Relaxed structures from a DFT study of an adatom of W on free-standing monolayer 2H-WSe2

They can include metastable forms and reference structures, such as a clean host or a free molecule. Learned potentials proposed many of the starting structures, and made any amorphous part.

A slab (Se72W37, charge +2), relaxed in r2SCAN+rVV10:
109
Lattice="19.7951 0 0 -9.8975 17.143 0 0 0 19" pbc="T T F"
Se -0.006 1.938 7.103
Se 3.297 1.91 7.104
Se 6.601 1.907 7.097
Se 9.897 1.907 7.096
Se 13.2 1.91 7.103
Se 16.503 1.938 7.103
Se -1.649 4.762 7.122
Se 1.661 4.754 7.116
Se 4.953 4.768 7.1
Se 8.249 4.77 7.097
Se 11.544 4.768 7.1
Se 14.837 4.754 7.115
Se -3.302 7.612 7.114
Se 0.005 7.612 7.114
Se 3.307 7.624 7.108
Se 6.604 7.631 7.112
Se 9.893 7.631 7.112
Se 13.19 7.624 7.108
Se -4.954 10.475 7.115
Se -1.649 10.47 7.106
Se 1.656 10.475 7.115
Se 4.962 10.494 7.13
Se 8.249 10.497 7.137
Se 11.535 10.494 7.13
Se -6.605 13.327 7.125
Se -3.299 13.329 7.105
Se 0.002 13.329 7.105
Se 3.307 13.327 7.126
Se -8.221 16.145 7.101
Se 4.923 16.145 7.1
Se -4.943 16.187 7.108
Se -1.649 16.19 7.098
Se 1.645 16.187 7.108
Se 8.249 16.175 7.156
Se 6.672 13.394 7.259
Se 9.826 13.394 7.259
W 0.032 0.04 8.736
W 16.465 0.041 8.735
W 3.299 0.005 8.77
W 6.604 0.004 8.767
W 9.894 0.004 8.767
W 13.198 0.005 8.77
W 1.66 2.848 8.78
W 14.837 2.848 8.78
W -1.649 2.879 8.808
W 4.954 2.861 8.767
W 8.249 2.864 8.762
W 11.544 2.861 8.767
W 0.004 5.705 8.785
W 3.31 5.718 8.775
W 6.602 5.717 8.769
W 9.895 5.717 8.769
W 13.187 5.718 8.774
W 16.494 5.705 8.785
W -1.649 8.567 8.776
W 1.655 8.566 8.778
W 4.952 8.572 8.782
W 8.249 8.577 8.789
W 11.546 8.573 8.782
W 14.842 8.566 8.778
W -6.595 11.428 8.793
W -3.296 11.425 8.774
W -0.002 11.425 8.774
W 3.297 11.428 8.793
W 6.602 11.411 8.821
W 9.895 11.411 8.821
W -8.217 14.286 8.825
W -4.942 14.282 8.777
W -1.649 14.287 8.768
W 1.645 14.282 8.777
W 4.919 14.286 8.825
W 8.248 14.421 9.017
Se 3.324 1.905 10.441
Se 6.606 1.909 10.431
Se 9.891 1.909 10.431
Se 13.173 1.905 10.44
Se 1.669 4.768 10.443
Se 4.959 4.763 10.438
Se 8.249 4.762 10.435
Se 11.538 4.763 10.438
Se 14.828 4.768 10.443
Se -3.302 7.62 10.444
Se 0.004 7.62 10.444
Se 3.303 7.618 10.446
Se 6.599 7.612 10.446
Se 9.898 7.612 10.446
Se 13.194 7.618 10.446
Se -4.938 10.469 10.447
Se -1.649 10.472 10.442
Se 1.64 10.469 10.447
Se -3.289 13.332 10.44
Se -0.009 13.332 10.44
Se -8.235 16.202 10.449
Se -4.94 16.195 10.436
Se -1.649 16.192 10.434
Se 1.643 16.195 10.436
Se 4.938 16.203 10.449
Se -1.649 4.796 10.467
Se 4.932 10.458 10.467
Se 8.249 10.456 10.487
Se 11.566 10.458 10.467
Se -6.558 13.324 10.471
Se 3.26 13.325 10.471
Se 6.512 13.284 10.505
Se 9.985 13.284 10.505
Se -0.001 1.981 10.556
Se 16.498 1.981 10.555
W 18.145 0.047 10.655
Se 8.248 15.294 11.904

A slab (Se72W37), relaxed in r2SCAN+rVV10:
109
Lattice="19.7951 0 0 -9.8975 17.143 0 0 0 19" pbc="T T F"
Se 4.76 16.083 7.452
Se 11.515 4.76 7.644
Se 9.869 7.601 7.631
Se 13.205 7.646 7.615
Se 8.231 10.447 7.641
Se -4.911 10.498 7.646
Se 11.576 10.468 7.614
Se 6.543 1.904 7.737
Se 9.869 1.906 7.69
Se 13.214 1.963 7.693
Se 16.492 2.073 7.732
Se 8.196 4.742 7.682
Se 14.85 4.814 7.714
Se -3.271 7.639 7.687
Se 0.013 7.605 7.746
Se 3.27 7.571 7.736
Se 6.556 7.583 7.681
Se 4.935 10.449 7.688
Se -1.615 10.49 7.689
Se 1.662 10.469 7.707
Se -6.567 13.348 7.684
Se 0.027 13.349 7.694
Se 3.321 13.314 7.695
Se 6.656 13.317 7.691
Se 9.945 13.306 7.71
Se -3.27 13.356 7.689
Se 8.395 16.093 7.72
Se -4.955 16.209 7.745
Se -1.649 16.205 7.708
Se 1.643 16.219 7.696
Se 3.197 1.902 7.828
Se 1.595 4.676 7.83
Se 4.884 4.725 7.756
Se -1.642 4.763 7.803
Se -8.243 16.197 7.799
Se -0.161 1.814 8.047
W 6.505 17.078 8.939
W 13.247 0.04 9.307
W 11.524 2.876 9.337
W 9.871 5.711 9.313
W 13.145 5.775 9.299
W 8.233 8.548 9.312
W -4.949 8.6 9.311
W 11.542 8.567 9.277
W -6.574 11.414 9.31
W -3.275 11.443 9.339
W 6.603 11.397 9.334
W 9.924 11.351 9.297
W 1.68 14.303 9.35
W 5.009 14.31 9.305
W 6.613 -0.002 9.395
W 9.899 0.017 9.367
W 4.912 2.838 9.439
W 8.226 2.857 9.367
W 14.807 2.954 9.426
W 3.265 5.692 9.44
W 6.572 5.698 9.37
W -3.303 5.791 9.406
W -1.645 8.604 9.373
W 1.656 8.586 9.396
W 4.938 8.551 9.366
W 0.023 11.448 9.364
W 3.314 11.421 9.365
W -8.184 14.243 9.401
W 8.313 14.202 9.424
W -4.919 14.274 9.371
W -1.621 14.297 9.364
W 1.58 2.817 9.543
W -0.01 5.741 9.46
W -6.581 17.122 9.456
W 9.953 16.911 9.642
W 17.977 3.029 9.652
Se 5.154 16.309 10.929
W 17.396 0.519 10.978
Se 9.895 1.923 11.023
Se 13.159 1.925 11.014
Se 8.247 4.77 11.015
Se 11.519 4.791 10.981
Se 14.732 4.934 11.013
Se 6.605 7.613 11.014
Se 9.897 7.618 10.962
Se -3.33 7.71 11.032
Se 13.17 7.664 10.964
Se 8.259 10.437 10.98
Se 11.573 10.43 10.962
Se -4.938 10.483 10.986
Se -1.637 10.513 11.025
Se 1.666 10.507 11.044
Se 4.963 10.464 11.021
Se 9.99 13.147 11.01
Se -6.537 13.262 11.029
Se -3.262 13.326 11.025
Se 6.597 13.288 11.011
Se 0.04 13.357 11.026
Se 3.36 13.37 10.994
Se -1.615 16.189 11.045
Se 1.712 16.223 10.995
Se 3.293 1.876 11.146
Se 6.609 1.9 11.064
Se 1.623 4.771 11.147
Se 4.948 4.761 11.08
Se 3.301 7.63 11.064
Se 0 7.691 11.073
Se -4.889 16.155 11.071
Se -1.67 4.979 11.183
Se -8.077 16.066 11.175
Se -0.132 1.828 11.276
Se 16.274 2.564 11.548
Se 8.708 15.665 11.546

A slab (Se72W37, net moment 2 μB), relaxed in r2SCAN+rVV10:
109
Lattice="19.7951 0 0 -9.8975 17.143 0 0 0 19" pbc="T T F"
Se 4.768 16.086 7.444
Se 11.519 4.755 7.618
Se 9.871 7.603 7.604
Se 13.206 7.644 7.586
Se -4.913 10.496 7.621
Se 8.228 10.454 7.616
Se 11.574 10.47 7.585
Se 6.552 1.902 7.706
Se 9.876 1.903 7.666
Se 13.221 1.953 7.674
Se 16.496 2.048 7.684
Se 4.893 4.729 7.721
Se 8.202 4.742 7.654
Se -1.644 4.766 7.745
Se 14.85 4.8 7.683
Se -3.271 7.635 7.657
Se 0.012 7.604 7.713
Se 3.274 7.579 7.706
Se 6.559 7.588 7.654
Se -1.617 10.489 7.665
Se 1.661 10.47 7.685
Se 4.936 10.457 7.666
Se -6.57 13.349 7.655
Se 0.026 13.347 7.673
Se 3.319 13.317 7.679
Se 6.652 13.329 7.672
Se 9.933 13.317 7.681
Se -3.271 13.354 7.664
Se 8.372 16.119 7.683
Se -8.241 16.193 7.743
Se -4.954 16.208 7.712
Se -1.648 16.203 7.685
Se 1.646 16.215 7.679
Se 3.214 1.903 7.781
Se 1.606 4.688 7.782
Se -0.122 1.835 7.953
W 6.498 17.085 8.956
W 11.544 8.569 9.25
W 9.898 0.015 9.345
W 13.249 0.036 9.294
W 8.23 2.857 9.34
W 11.53 2.872 9.314
W 6.576 5.701 9.34
W 9.875 5.712 9.286
W 13.149 5.771 9.269
W -4.949 8.594 9.283
W -1.645 8.599 9.343
W 4.941 8.555 9.34
W 8.235 8.552 9.285
W -6.578 11.416 9.282
W -3.278 11.441 9.314
W 0.02 11.445 9.342
W 3.313 11.42 9.345
W 6.603 11.406 9.313
W 9.923 11.358 9.268
W -4.922 14.275 9.341
W -1.625 14.294 9.342
W 1.676 14.3 9.334
W 5.006 14.311 9.293
W 6.61 -0.001 9.366
W 4.918 2.84 9.403
W 14.831 2.94 9.399
W -0.013 5.73 9.417
W 3.269 5.695 9.403
W -3.301 5.775 9.366
W 1.655 8.581 9.367
W 8.312 14.23 9.397
W -8.196 14.253 9.364
W -6.591 17.123 9.416
W 1.593 2.824 9.49
W 18.014 3.006 9.55
W 9.962 16.954 9.548
Se 9.899 7.62 10.934
Se 13.172 7.66 10.936
Se 11.571 10.434 10.935
Se 5.114 16.285 10.944
W 17.337 0.485 11.02
Se 6.608 1.902 11.034
Se 9.897 1.923 10.999
Se 13.17 1.926 10.991
Se 4.95 4.762 11.045
Se 8.249 4.771 10.987
Se 11.524 4.791 10.954
Se 14.74 4.922 10.978
Se 3.302 7.628 11.034
Se 6.608 7.615 10.987
Se -3.327 7.693 10.998
Se -0.003 7.673 11.038
Se 8.262 10.441 10.953
Se -4.942 10.48 10.958
Se -1.641 10.505 11
Se 1.663 10.499 11.02
Se 4.965 10.466 10.999
Se 9.984 13.161 10.976
Se -6.548 13.272 10.996
Se -3.27 13.326 10.999
Se 6.604 13.299 10.99
Se 0.033 13.352 11.007
Se 3.354 13.364 10.978
Se -4.903 16.16 11.037
Se -1.623 16.19 11.02
Se 1.704 16.222 10.978
Se 3.294 1.88 11.103
Se 1.626 4.768 11.104
Se -1.671 4.932 11.133
Se -8.111 16.086 11.131
Se -0.121 1.834 11.202
Se 16.282 2.553 11.556
Se 8.703 15.681 11.553

A slab (Se72W37, net moment 6 μB), relaxed in r2SCAN+rVV10:
109
Lattice="19.7951 0 0 -9.8975 17.143 0 0 0 19" pbc="T T F"
Se 3.299 1.903 7.005
Se 6.598 1.905 6.989
Se 9.899 1.905 6.983
Se 13.2 1.905 6.989
Se 16.498 1.903 7.004
Se -1.65 4.754 6.999
Se 1.651 4.753 6.999
Se 4.949 4.759 6.989
Se 8.249 4.761 6.982
Se 11.548 4.762 6.982
Se 14.847 4.76 6.989
Se -3.299 7.618 6.985
Se 0 7.613 6.99
Se 3.299 7.617 6.985
Se 6.599 7.618 6.983
Se 9.898 7.619 6.982
Se 13.196 7.619 6.983
Se -4.95 10.477 6.985
Se -1.65 10.476 6.984
Se 1.65 10.476 6.984
Se 4.949 10.476 6.985
Se 8.249 10.477 6.989
Se 11.545 10.478 6.989
Se -6.605 13.337 6.999
Se -3.304 13.337 6.99
Se 0.001 13.334 6.984
Se 3.305 13.336 6.99
Se 6.606 13.337 6.999
Se 9.898 13.335 7.005
Se -4.955 16.195 7
Se -1.65 16.191 6.985
Se 1.652 16.191 6.985
Se 4.957 16.195 7
Se 0.001 1.88 7.062
Se -8.267 16.202 7.062
Se 8.269 16.202 7.061
W 9.899 0 8.649
W 8.251 2.858 8.649
W 11.546 2.858 8.649
W 6.601 5.715 8.649
W 9.898 5.714 8.647
W 13.195 5.716 8.649
W -4.949 8.571 8.648
W -1.65 8.572 8.65
W 1.65 8.572 8.65
W 4.949 8.57 8.648
W 8.248 8.569 8.649
W 11.547 8.569 8.649
W 0 11.429 8.649
W 3.318 0.011 8.681
W 6.605 0.001 8.655
W 13.192 0.001 8.656
W 16.479 0.011 8.681
W 1.67 2.867 8.681
W 4.956 2.86 8.661
W 14.842 2.86 8.66
W 18.128 2.867 8.68
W -3.303 5.719 8.655
W 0 5.713 8.662
W 3.304 5.718 8.655
W -6.597 11.423 8.655
W -3.299 11.428 8.65
W 3.299 11.427 8.65
W 6.596 11.423 8.655
W 9.897 11.422 8.66
W -4.949 14.286 8.663
W -1.648 14.286 8.65
W 1.649 14.287 8.651
W 4.95 14.286 8.663
W 8.248 14.264 8.681
W 11.547 14.264 8.681
W 0.001 -0.001 8.751
Se 3.321 1.916 10.346
Se 6.609 1.907 10.32
Se 9.899 1.906 10.314
Se 13.188 1.908 10.32
Se 16.477 1.916 10.346
Se -1.66 4.784 10.333
Se 1.66 4.784 10.333
Se 4.957 4.768 10.32
Se 8.251 4.763 10.313
Se 11.546 4.763 10.313
Se 14.839 4.769 10.32
Se -3.302 7.625 10.316
Se 0 7.625 10.318
Se 3.302 7.624 10.316
Se 6.599 7.618 10.314
Se 9.898 7.616 10.313
Se 13.196 7.619 10.314
Se -4.945 10.472 10.317
Se -1.649 10.477 10.315
Se 1.649 10.476 10.315
Se 4.945 10.471 10.316
Se 8.245 10.466 10.32
Se 11.549 10.466 10.32
Se -6.584 13.313 10.333
Se -3.294 13.331 10.318
Se 0.001 13.332 10.315
Se 3.295 13.33 10.318
Se 6.584 13.313 10.333
Se 9.898 13.31 10.346
Se -4.923 16.188 10.333
Se -1.643 16.19 10.317
Se 1.645 16.19 10.317
Se 4.925 16.188 10.333
Se 0.001 2 10.402
Se -8.165 16.142 10.402
Se 8.166 16.142 10.402
W 0 0.001 12.018

A slab (Se72W37, charge +1, net moment 1 μB), relaxed in r2SCAN+rVV10:
109
Lattice="19.7951 0 0 -9.8975 17.143 0 0 0 19" pbc="T T F"
Se 4.809 16.11 7.468
Se 9.874 1.903 7.648
Se 8.197 4.741 7.632
Se 11.513 4.757 7.592
Se -3.27 7.635 7.634
Se 6.555 7.585 7.632
Se 9.868 7.602 7.578
Se 13.204 7.645 7.561
Se 8.227 10.448 7.592
Se -4.911 10.498 7.599
Se -1.613 10.49 7.646
Se 4.936 10.455 7.649
Se 11.574 10.468 7.561
Se -6.57 13.351 7.634
Se -3.268 13.358 7.646
Se 6.548 1.903 7.688
Se 13.212 1.955 7.653
Se 16.486 2.069 7.653
Se 4.889 4.727 7.703
Se -1.643 4.751 7.744
Se 14.844 4.807 7.656
Se 0.014 7.602 7.695
Se 3.273 7.576 7.688
Se 1.666 10.474 7.67
Se 3.331 13.328 7.668
Se 6.65 13.321 7.653
Se 9.936 13.307 7.657
Se 0.034 13.353 7.661
Se 8.387 16.098 7.652
Se -8.254 16.201 7.745
Se -4.957 16.21 7.696
Se -1.643 16.206 7.67
Se 1.661 16.22 7.668
Se 3.208 1.905 7.768
Se 1.605 4.682 7.768
Se -0.129 1.83 7.952
W 6.566 17.121 8.935
W 13.142 5.773 9.244
W 11.541 8.567 9.225
W 9.921 11.351 9.245
W 9.906 0.017 9.331
W 13.253 0.053 9.291
W 8.228 2.858 9.321
W 11.527 2.879 9.294
W 6.573 5.699 9.321
W 9.87 5.712 9.262
W -3.308 5.774 9.345
W 8.233 8.548 9.262
W -4.95 8.594 9.259
W -1.645 8.597 9.323
W 4.94 8.552 9.321
W -6.579 11.416 9.26
W -3.276 11.441 9.294
W 0.024 11.446 9.326
W 3.319 11.427 9.331
W 6.607 11.399 9.295
W -8.2 14.247 9.345
W -4.924 14.277 9.324
W -1.622 14.297 9.326
W 1.687 14.307 9.323
W 5.022 14.307 9.291
W 6.609 0.001 9.351
W 4.915 2.841 9.389
W 14.817 2.943 9.373
W -0.008 5.726 9.401
W 3.268 5.693 9.388
W 1.656 8.58 9.351
W 8.309 14.217 9.374
W -6.592 17.13 9.401
W 1.59 2.822 9.482
W 17.985 2.972 9.555
W 9.915 16.947 9.555
Se 11.518 4.798 10.934
Se 9.898 7.619 10.912
Se 13.169 7.662 10.912
Se 8.265 10.432 10.935
Se 11.571 10.429 10.912
Se -4.942 10.48 10.936
Se 5.157 16.31 10.907
W 17.387 0.514 11.038
Se 6.608 1.903 11.018
Se 9.895 1.927 10.982
Se 13.16 1.94 10.979
Se 4.95 4.762 11.031
Se 8.248 4.772 10.968
Se 14.731 4.93 10.955
Se 3.302 7.628 11.019
Se 6.608 7.613 10.968
Se -3.329 7.693 10.977
Se -0.004 7.673 11.022
Se -1.641 10.505 10.981
Se 1.666 10.501 11.004
Se 4.967 10.462 10.982
Se 9.986 13.148 10.956
Se -6.549 13.27 10.978
Se -3.27 13.326 10.981
Se 6.61 13.283 10.979
Se 0.037 13.354 10.991
Se 3.361 13.368 10.97
Se -4.904 16.16 11.022
Se -1.62 16.193 11.004
Se 1.711 16.226 10.97
Se 3.294 1.88 11.093
Se 1.626 4.769 11.092
Se -1.673 4.928 11.103
Se -8.117 16.087 11.103
Se -0.126 1.833 11.227
Se 16.255 2.561 11.529
Se 8.696 15.652 11.532

A slab (Se72W37, charge +1, net moment 3 μB), relaxed in r2SCAN+rVV10:
109
Lattice="19.7951 0 0 -9.8975 17.143 0 0 0 19" pbc="T T F"
Se 4.692 16.109 7.409
Se 11.523 4.749 7.639
Se 9.879 7.598 7.617
Se 13.208 7.635 7.607
Se 8.242 10.447 7.613
Se -4.918 10.493 7.635
Se 4.938 10.451 7.649
Se 11.576 10.467 7.6
Se 6.65 13.317 7.642
Se 6.558 1.905 7.72
Se 9.876 1.908 7.685
Se 13.224 1.954 7.707
Se 16.512 2.004 7.727
Se 4.904 4.731 7.726
Se 8.211 4.742 7.669
Se 14.857 4.781 7.712
Se -3.276 7.627 7.668
Se 0.01 7.605 7.711
Se 3.279 7.578 7.7
Se 6.568 7.585 7.653
Se -1.627 10.485 7.667
Se 1.651 10.467 7.668
Se -6.571 13.35 7.669
Se 0.009 13.347 7.671
Se 3.299 13.315 7.657
Se 9.942 13.312 7.682
Se -3.281 13.354 7.674
Se 8.419 16.116 7.671
Se -4.952 16.211 7.727
Se -1.66 16.205 7.698
Se 1.601 16.214 7.676
Se 3.23 1.908 7.794
Se 1.617 4.696 7.784
Se -1.643 4.76 7.764
Se -8.227 16.204 7.763
Se -0.098 1.862 7.948
W 6.481 16.944 8.898
W 13.206 0.008 9.299
W 11.532 2.869 9.339
W 6.582 5.705 9.348
W 9.879 5.712 9.305
W 13.151 5.763 9.294
W -4.948 8.592 9.3
W -1.645 8.595 9.347
W 4.945 8.557 9.332
W 8.237 8.552 9.29
W 11.544 8.567 9.267
W -6.582 11.417 9.298
W -3.281 11.439 9.324
W 0.018 11.442 9.337
W 3.306 11.418 9.324
W 6.607 11.403 9.297
W 9.921 11.36 9.277
W 1.663 14.302 9.328
W 5.004 14.317 9.262
W 6.607 0.003 9.384
W 9.887 0.015 9.362
W 4.927 2.848 9.415
W 8.233 2.859 9.358
W 14.852 2.927 9.436
W 0.001 5.737 9.421
W 3.279 5.701 9.404
W -3.297 5.772 9.384
W 1.658 8.586 9.359
W 8.295 14.226 9.376
W -8.201 14.257 9.373
W -4.927 14.278 9.357
W -1.633 14.292 9.35
W -6.58 17.131 9.433
W 1.609 2.838 9.503
W 18.049 2.997 9.58
W 9.972 16.997 9.559
W 17.279 0.527 10.919
Se 9.897 7.623 10.95
Se 5.086 16.266 10.93
Se 9.895 1.922 11.022
Se 13.174 1.907 11.01
Se 8.249 4.776 11.004
Se 11.524 4.79 10.98
Se 14.744 4.927 11.003
Se 3.307 7.638 11.029
Se 6.606 7.622 10.991
Se -3.321 7.695 11.013
Se 0.007 7.683 11.039
Se 13.173 7.661 10.955
Se 8.256 10.443 10.955
Se 11.565 10.437 10.95
Se -4.942 10.481 10.973
Se -1.638 10.504 11.003
Se 1.666 10.503 11.011
Se 4.963 10.472 10.982
Se 9.963 13.176 10.98
Se -6.556 13.276 11.012
Se -3.273 13.322 11.012
Se 0.031 13.344 11.006
Se 6.592 13.293 10.968
Se 3.356 13.363 10.956
Se -1.631 16.185 11.035
Se 1.679 16.204 10.995
Se 3.307 1.89 11.119
Se 6.61 1.906 11.053
Se 1.642 4.786 11.113
Se 4.955 4.772 11.055
Se -1.647 4.946 11.143
Se -8.109 16.096 11.139
Se -4.902 16.161 11.058
Se -0.08 1.85 11.222
Se 8.673 15.735 11.487
Se 16.309 2.583 11.591

A slab (Se72W37, charge +1, net moment 5 μB), relaxed in r2SCAN+rVV10:
109
Lattice="19.7951 0 0 -9.8975 17.143 0 0 0 19" pbc="T T F"
Se 3.297 1.903 7.115
Se 6.594 1.907 7.084
Se 9.898 1.906 7.07
Se 13.202 1.907 7.084
Se 16.499 1.903 7.114
Se -1.65 4.747 7.104
Se 1.651 4.747 7.105
Se 4.949 4.756 7.085
Se 8.248 4.761 7.069
Se 11.547 4.761 7.068
Se 14.847 4.756 7.084
Se -3.299 7.615 7.073
Se 0 7.607 7.083
Se 3.3 7.615 7.074
Se 6.6 7.618 7.07
Se 9.898 7.619 7.069
Se 13.195 7.618 7.07
Se -4.952 10.477 7.073
Se -1.651 10.475 7.07
Se 1.651 10.475 7.07
Se 4.952 10.477 7.073
Se 8.253 10.479 7.084
Se 11.543 10.479 7.084
Se -6.611 13.34 7.104
Se -3.309 13.339 7.082
Se 0 13.335 7.07
Se 3.309 13.338 7.082
Se 6.611 13.34 7.104
Se 9.898 13.336 7.115
Se -4.961 16.198 7.105
Se -1.652 16.192 7.074
Se 1.652 16.192 7.073
Se 4.961 16.198 7.103
Se 0 1.87 7.205
Se -8.278 16.208 7.205
Se 8.279 16.208 7.204
W 9.898 0.002 8.737
W 8.252 2.86 8.739
W 11.543 2.86 8.739
W 6.604 5.716 8.739
W 9.898 5.714 8.734
W 13.192 5.715 8.739
W -1.651 8.572 8.739
W 1.652 8.572 8.739
W 4.951 8.57 8.737
W 8.249 8.566 8.739
W 11.546 8.566 8.739
W 14.845 8.57 8.736
W -3.299 11.426 8.739
W 0 11.428 8.734
W 3.3 11.426 8.739
W -1.648 14.287 8.739
W 1.648 14.287 8.739
W 3.329 0.022 8.8
W 6.609 0.003 8.752
W 13.186 0.002 8.751
W 16.466 0.022 8.798
W 1.685 2.871 8.8
W 4.957 2.861 8.766
W 14.839 2.861 8.765
W 18.111 2.871 8.799
W 0 5.713 8.765
W 3.307 5.722 8.752
W 16.488 5.721 8.751
W 6.596 11.418 8.751
W 9.898 11.419 8.765
W 13.2 11.418 8.751
W 8.253 14.248 8.799
W 11.542 14.248 8.799
W -4.949 14.286 8.765
W 4.949 14.286 8.764
W 0.001 0 8.917
Se 6.619 1.91 10.417
Se 9.898 1.906 10.404
Se 13.176 1.909 10.416
Se -1.67 4.804 10.437
Se 1.67 4.804 10.438
Se 4.964 4.777 10.417
Se 8.254 4.765 10.404
Se 11.542 4.764 10.403
Se 14.832 4.777 10.417
Se -3.304 7.631 10.408
Se 0 7.633 10.411
Se 3.304 7.631 10.409
Se 6.6 7.618 10.404
Se 9.898 7.613 10.404
Se 13.196 7.618 10.404
Se -4.94 10.466 10.408
Se -1.647 10.477 10.402
Se 1.647 10.477 10.403
Se 4.941 10.466 10.408
Se 8.242 10.456 10.417
Se 11.553 10.455 10.417
Se -6.572 13.295 10.437
Se -3.287 13.326 10.411
Se 0 13.33 10.402
Se 3.287 13.326 10.411
Se 6.572 13.295 10.437
Se -4.902 16.186 10.438
Se -1.636 16.188 10.408
Se 1.637 16.188 10.408
Se 4.903 16.186 10.437
Se 3.336 1.925 10.466
Se 16.459 1.925 10.465
Se 0 2.064 10.52
Se 9.897 13.291 10.465
Se -8.11 16.11 10.52
Se 8.114 16.113 10.517
W 0.007 0.005 11.932

A slab (Se72W37, charge +2), relaxed in HSE06:
109
Lattice="19.7233 0 0 -9.8616 17.0809 0 0 0 19" pbc="T T F"
Se -0.005 1.928 7.124
Se 3.284 1.903 7.122
Se 6.576 1.901 7.113
Se 9.86 1.901 7.113
Se 13.152 1.903 7.122
Se 16.441 1.928 7.125
Se -1.644 4.742 7.141
Se 1.654 4.735 7.135
Se 14.783 4.735 7.135
Se 4.934 4.752 7.118
Se 8.218 4.754 7.114
Se 11.502 4.752 7.118
Se -3.291 7.584 7.131
Se 0.004 7.584 7.131
Se 3.295 7.597 7.126
Se 6.58 7.605 7.131
Se 9.856 7.605 7.131
Se 13.142 7.597 7.126
Se -4.937 10.437 7.133
Se -1.644 10.431 7.123
Se 1.65 10.437 7.133
Se -6.582 13.279 7.145
Se -3.288 13.28 7.121
Se 0.001 13.28 7.121
Se 3.295 13.279 7.145
Se -8.193 16.086 7.124
Se -4.926 16.128 7.125
Se -1.643 16.131 7.114
Se 1.639 16.128 7.125
Se 4.907 16.086 7.125
Se 4.945 10.457 7.151
Se 8.218 10.462 7.159
Se 11.491 10.457 7.151
Se 8.218 16.112 7.192
Se 6.65 13.351 7.291
Se 9.786 13.351 7.291
W 0.036 0.043 8.762
W 3.29 0.006 8.786
W 6.58 0.003 8.779
W 9.857 0.003 8.779
W 13.146 0.006 8.786
W 16.4 0.043 8.762
W 1.655 2.836 8.797
W 14.782 2.836 8.797
W -1.643 2.866 8.825
W 4.935 2.851 8.78
W 8.218 2.854 8.775
W 11.501 2.851 8.781
W 0.002 5.684 8.8
W 3.297 5.698 8.789
W 6.578 5.696 8.783
W 9.859 5.696 8.783
W 13.14 5.698 8.789
W 16.434 5.684 8.8
W -1.644 8.535 8.789
W 1.648 8.535 8.792
W 4.932 8.541 8.798
W 8.218 8.547 8.806
W 11.504 8.541 8.798
W 14.788 8.535 8.792
W -6.571 11.387 8.809
W -3.284 11.383 8.788
W -0.003 11.383 8.788
W 3.284 11.387 8.809
W 6.578 11.371 8.842
W 9.858 11.371 8.842
W -8.183 14.234 8.846
W -4.923 14.23 8.792
W -1.644 14.235 8.78
W 1.636 14.23 8.792
W 4.896 14.234 8.846
W 8.218 14.371 9.052
Se 6.583 1.902 10.44
Se 9.854 1.902 10.44
Se 4.941 4.745 10.448
Se 8.218 4.744 10.445
Se 11.495 4.746 10.448
Se -3.275 13.283 10.45
Se -0.012 13.283 10.45
Se -4.919 16.136 10.447
Se -1.643 16.133 10.444
Se 1.632 16.136 10.447
Se 3.315 1.898 10.453
Se 13.121 1.898 10.453
Se -1.644 4.78 10.479
Se 1.662 4.751 10.454
Se 14.774 4.751 10.454
Se -3.29 7.593 10.455
Se 0.003 7.592 10.455
Se 3.29 7.589 10.457
Se 6.574 7.583 10.458
Se 9.862 7.583 10.458
Se 13.147 7.59 10.457
Se -4.919 10.431 10.458
Se -1.644 10.434 10.452
Se 1.632 10.431 10.458
Se 4.911 10.418 10.48
Se 8.218 10.416 10.504
Se 11.526 10.418 10.48
Se 6.475 13.232 10.524
Se 9.962 13.232 10.524
Se -6.527 13.275 10.485
Se 3.24 13.275 10.485
Se -8.195 16.145 10.466
Se 4.908 16.145 10.466
Se -0.002 1.977 10.569
Se 16.439 1.977 10.569
W 18.08 0.042 10.681
Se 8.218 15.205 11.887
